Relaxed surfaces of GeAlCu3S5 (Cc)

Miller indices refer to the conventional cell with roughly a = 6.5 Å, b = 18.7 Å, c = 6.5 Å, beta = 109.5°. A slab's termination, or an adsorbate's site, needn't be the most stable one. Unless it was free, the lattice is the bulk crystal's, which may come from another functional.

A (110) slab (4 Al, 12 Cu, 4 Ge and 20 S atoms), relaxed in r2SCAN with the first 16 atoms held:
40
Lattice="6.428 0 0 1.04 9.8346 0 0 0 25.2665" pbc="T T F"
Al 3.216 7.992 10.519
S 2.155 5.985 10.679
Al 6.43 9.781 11.101
S 5.358 7.796 11.208
Cu 2.18 1.768 11.631
S 2.144 9.535 11.773
Cu 5.398 3.518 12.195
S 4.329 1.476 12.411
S 1.11 3.295 12.942
Ge 2.223 5.201 12.856
Cu 5.333 7.083 13.414
S 4.339 5.053 13.502
Cu 2.119 8.813 13.977
S 1.086 6.775 14.116
Ge 4.397 0.829 14.632
S 4.3 8.649 14.726
S 2.975 5.13 6.923
S 6.417 6.674 7.493
Ge 4.259 6.589 7.717
Cu 7.312 8.522 8.243
S 3.163 8.583 8.327
Ge 6.497 2.861 8.439
Cu 3.169 0.708 8.812
S 5.409 0.629 8.956
Cu 3.365 4.536 9.078
S 2.151 2.544 9.471
Cu 6.4 6.217 9.774
S 5.403 4.161 10.054
Cu 1.183 2.649 15.135
S 0.101 0.608 15.22
S 3.379 2.467 15.735
Cu 4.521 4.55 15.734
Al 1.118 6.062 16.356
S 6.555 4.098 16.486
S 3.27 5.93 17.013
Al 4.331 7.91 16.979
Cu 2.433 1.121 17.102
Cu 1.486 9.336 17.116
S 6.489 7.64 17.574
S 3.292 9.286 18.41

A (010) slab (4 Al, 12 Cu, 4 Ge and 20 S atoms), relaxed in r2SCAN:
40
Lattice="6.428 0 0 2.08 6.0839 0 0 0 32.8455" pbc="T T F"
S 4.398 5.619 6.802
Cu 2.455 5.724 7.6
Ge 3.128 0.044 8.725
S 3.215 2.333 8.873
S 7.308 5.336 8.947
Cu 1.244 3.206 9.419
S 4.211 5.342 10.706
Al 4.196 3.05 10.772
Cu 8.434 5.972 10.814
S 6.314 2.23 10.902
Cu 3.126 0.012 12.621
S 3.156 2.326 12.654
Al 7.432 2.999 12.719
S 7.376 5.286 12.738
S 4.22 5.357 14.527
S 6.377 2.23 14.577
Cu 4.231 3.077 14.587
Ge 2.101 6.002 14.616
Cu 3.2 0.024 16.396
S 3.166 2.289 16.441
Cu 7.454 3.066 16.449
S 7.42 5.331 16.405
Ge 4.275 2.96 18.23
Cu 6.405 0.035 18.258
S 6.394 2.315 18.319
S 4.203 5.272 18.269
S 3.122 2.244 20.108
Al 5.258 6.041 20.127
Cu 7.38 3.054 20.225
S 7.41 5.368 20.191
S 4.14 5.272 21.943
Cu 4.18 2.93 22.031
Al 6.37 0.008 22.074
S 6.385 2.3 22.14
Cu 3.418 0.164 23.427
S 3.054 2.294 23.899
S 7.469 5.375 23.972
Ge 7.382 3.086 24.12
Cu 4.629 2.682 25.246
S 6.572 2.577 26.044

A (110) slab (8 Al, 24 Cu, 8 Ge and 40 S atoms), relaxed in r2SCAN with the first 28 atoms held:
80
Lattice="9.8894 0 0 -1.352 12.7847 0 0 0 25.7992" pbc="T T F"
Cu 1.312 4.41 11.073
Cu 0.636 10.802 11.073
S 9.031 5.263 11.215
S 8.355 11.655 11.215
Cu 3.391 1.394 11.637
Cu 2.715 7.786 11.637
S 1.247 2.243 11.853
S 0.571 8.635 11.853
Ge 4.73 4.728 12.298
Ge 4.054 11.121 12.298
S 2.717 5.635 12.384
S 2.041 12.027 12.384
Cu 6.928 1.834 12.856
S 4.806 2.609 12.944
Cu 6.252 8.226 12.856
S 4.13 9.001 12.944
Cu 8.311 5.212 13.419
Cu 7.635 11.604 13.419
S 6.176 6.025 13.558
S 5.5 12.418 13.558
Ge 0.611 2.107 14.074
Ge -0.065 8.499 14.074
S 8.377 3.026 14.168
S 7.701 9.418 14.168
Cu 2.008 5.526 14.53
Cu 1.332 11.918 14.53
S -0.102 6.368 14.684
S -0.778 12.76 14.684
S 7.131 1.652 7.295
Cu 8.586 0.092 7.73
S 7.987 3.631 7.701
S 7.448 10.685 7.705
Ge 2.812 0.296 7.84
Ge 2.033 6.753 7.847
Cu 0.209 3.411 8.247
Cu -0.48 9.735 8.164
S -0.195 7.525 8.343
S 0.603 1.185 8.409
S 1.926 4.609 8.854
S 1.231 10.973 8.862
Cu 6.268 0.797 9.217
Cu 3.804 3.567 9.295
Cu 3.167 10.056 9.3
S 4.082 1.401 9.484
S 3.341 7.869 9.456
Al 6.959 10.48 9.838
Al 7.659 3.957 9.933
Cu 5.332 7.066 9.894
S 5.51 4.838 10.127
S 4.821 11.353 10.117
Al 9.759 1.005 10.52
Al 9.072 7.414 10.468
S 6.993 8.336 10.65
S 7.676 1.864 10.758
Cu 4.196 2.584 15.14
Cu 3.408 8.878 15.122
S 2.058 3.363 15.197
S 1.327 9.752 15.274
Al 5.569 5.894 15.814
Al 4.957 12.34 15.804
S 4.113 0.385 15.867
S 3.442 6.726 15.901
S 4.992 10.13 16.302
Al 7.685 2.938 16.418
Al 7.149 9.267 16.424
S 5.577 3.766 16.506
S 7.692 0.755 17.041
Cu 9.193 6.239 16.984
S 6.983 7.129 17.049
Cu -1.267 12.665 16.993
Cu 1.075 3.428 17.203
Cu 0.591 9.567 17.452
Ge 1.396 12.725 17.638
Ge 2.037 5.78 17.658
S 8.424 10.516 17.688
S 8.951 4.124 17.787
Cu 3.457 10.269 17.772
S 1.296 1.401 18.235
S 0.75 7.462 18.245
S 1.842 11.025 18.914

A (111) slab (6 Al, 18 Cu, 6 Ge and 30 S atoms), relaxed in r2SCAN with the first 22 atoms held:
60
Lattice="9.8894 0 0 -2.7662 10.0871 0 0 0 25.104" pbc="T T F"
S 0.578 1.546 10.736
S -0.858 6.536 10.701
Cu 1.312 5.755 11.074
Ge 2.701 0.739 11.187
S 4.066 2.458 11.438
S 2.717 7.51 11.445
Cu 6.173 1.665 11.795
Ge 4.73 6.718 11.894
S 7.64 3.443 12.176
S 6.176 8.504 12.183
Cu -1.578 7.757 12.535
Al -0.162 2.68 12.581
S -0.102 9.43 12.909
S 1.247 4.427 12.956
Cu 3.391 3.608 13.266
Cu 2.008 8.652 13.266
S 4.806 5.353 13.639
S 6.178 0.356 13.691
Cu 6.928 4.667 14.012
Al 5.519 9.661 14.045
S -0.182 1.299 14.368
S -1.512 6.397 14.403
S 0.029 6.929 7.132
S 4.991 2.872 7.544
S 3.599 7.763 7.527
Ge 6.991 1.799 7.969
Ge 1.929 6.536 8.101
Cu 3.95 1.159 8.208
S 6.998 8.873 8.327
S 8.273 3.751 8.469
Cu 5.462 7.333 8.65
Al -1.018 7.91 8.863
S 2.135 4.625 9.205
Cu 0.361 3.32 9.36
S 0.566 9.583 9.389
Cu 4.191 3.659 9.501
Cu 2.826 8.732 9.457
S 6.849 0.545 9.937
S 5.503 5.579 10.06
Cu 6.168 9.808 10.232
Al 7.646 4.785 10.335
Cu 1.959 0.355 14.829
Ge 0.575 5.593 14.866
S 3.32 2.213 15.062
S 2.018 7.276 15.104
Ge 5.348 1.483 15.574
Cu 4.097 6.338 15.629
S 5.633 8.169 15.73
Cu 8.95 2.882 15.754
S 6.789 3.253 15.875
Cu 2.736 3.807 16.437
Al 7.803 7.557 16.377
Cu 1.21 8.812 16.469
S 0.55 4.267 16.599
S -0.92 9.346 16.788
Cu 4.154 9.159 16.894
Al 5.997 4.956 17.171
S 5.288 0.303 17.447
S 3.922 5.231 17.62
S 7.587 6.121 18.034

A (150) slab (8 Al, 24 Cu, 8 Ge and 40 S atoms), relaxed in r2SCAN with the first 30 atoms held:
80
Lattice="6.428 0 0 -1.2279 17.8551 0 0 0 27.278" pbc="T T F"
Cu 3.159 0.464 11.859
Cu 4.26 4.109 11.88
Cu 5.304 7.668 11.851
Ge -0.045 11.112 11.85
Al 0.948 14.751 11.879
S 1.016 6.994 12.243
S 2.071 10.581 12.247
S -0.019 3.38 12.284
S 3.09 14.156 12.277
S 4.112 17.708 12.322
Cu 1.05 5.076 13.443
Cu 2.086 8.627 13.42
Cu 3.065 12.183 13.495
Al 4.162 15.737 13.483
Ge 0.049 1.448 13.557
S 5.246 11.494 13.831
S -0.124 15.114 13.835
S 2.165 0.854 13.852
S 3.19 4.421 13.867
S 4.235 7.937 13.887
Cu 3.224 2.485 15.038
Ge 4.303 5.929 15.037
Cu -0.149 13.136 15.045
Al 5.296 9.569 15.066
Cu 0.952 16.781 15.066
S 5.364 1.811 15.43
S -0.009 5.398 15.434
S 1.01 8.973 15.464
S 2.032 12.525 15.509
S 3.101 16.053 15.471
S 1.181 14.788 7.336
S -0.042 11.099 7.425
Ge 4.706 12.553 7.448
S 3.215 0.427 7.524
S 4.02 3.961 7.505
Cu -0.934 14.809 7.837
Cu 1.105 12.792 8.402
Ge 2.066 16.394 8.587
Al 4.243 2.099 8.664
Cu 5.146 5.063 8.942
S 2.149 8.433 8.93
S -0.026 1.51 9.047
Cu 0.276 9.594 9.015
S 0.962 5.027 9.112
S 3.16 12.049 9.072
S 4.144 15.804 9.223
Al 1.04 3.04 10.239
Cu 3.066 10.091 10.19
Cu 4.158 13.743 10.188
Ge 2.043 6.665 10.264
Cu 5.217 17.481 10.3
S 0.925 16.648 10.631
S 3.169 2.428 10.704
S 4.202 6.053 10.703
S 5.242 9.594 10.678
S -0.074 13.087 10.706
Cu -0.012 3.45 16.649
Ge 3.157 14.089 16.721
Cu 0.814 7.032 16.842
Al 1.963 10.588 16.799
Cu 4.028 17.818 16.892
S 2.179 2.862 16.981
S 3.13 6.358 16.97
S 4.176 9.942 17
S -0.189 17.196 17.007
S 5.295 13.544 17.077
Cu 4.586 7.838 17.774
Cu -0.757 11.458 17.759
Cu 0.293 15.19 17.752
Al 3.199 4.436 18.261
Ge 1.716 1.048 18.451
S 5.35 3.881 18.703
S 1.076 10.92 18.742
S 2.084 14.202 18.655
S 4.016 0.486 18.821
Cu 2.535 16.254 18.817
Cu 5.876 1.706 18.897
S 0.019 7.639 18.894
Al 0.364 5.531 19.159
S 2.15 4.789 20.149
